Relaxed crystal structures

NaAg2PS4 (I-42m), relaxed in r2SCAN+rVV10:
{"group": "I-42m", "cell": {"a": 6.767, "c": 7.252}, "sites": [["Na", "2b", 0, 0, 0.5], ["Ag", "4d", 0, 0.5, 0.25], ["P", "2a", 0, 0, 0], ["S", "8i", 0.1782, 0.1782, 0.1581]]}

NaAg2PS4 (I222), relaxed in r2SCAN+rVV10:
{"group": "I222", "cell": {"a": 6.766, "b": 6.756, "c": 7.282}, "sites": [["Na", "2c", 0, 0, 0.5], ["Ag", "4j", 0, 0.5, 0.2145], ["P", "2a", 0, 0, 0], ["S", "8k", 0.179, 0.1773, 0.1579]]}

LiAg2PS4 (I222), relaxed in r2SCAN+rVV10:
{"group": "I222", "cell": {"a": 8.028, "b": 6.513, "c": 6.011}, "sites": [["Li", "2c", 0, 0, 0.5], ["Ag", "4j", 0, 0.5, 0.2468], ["P", "2a", 0, 0, 0], ["S", "8k", 0.151, 0.1763, 0.201]]}

Ag3PS4 (C2), relaxed in r2SCAN+rVV10:
{"group": "C2", "cell": {"a": 11.853, "b": 5.553, "c": 5.78, "beta": 119.01}, "sites": [["Ag", "2b", 0, 0.21, 0.5], ["Ag", "4c", 0.2667, 0.3615, 0.2972], ["P", "2a", 0, -0.2056, 0], ["S", "4c", 0.1284, 0.0166, 0.9563], ["S", "4c", 0.0948, 0.5823, 0.3312]]}
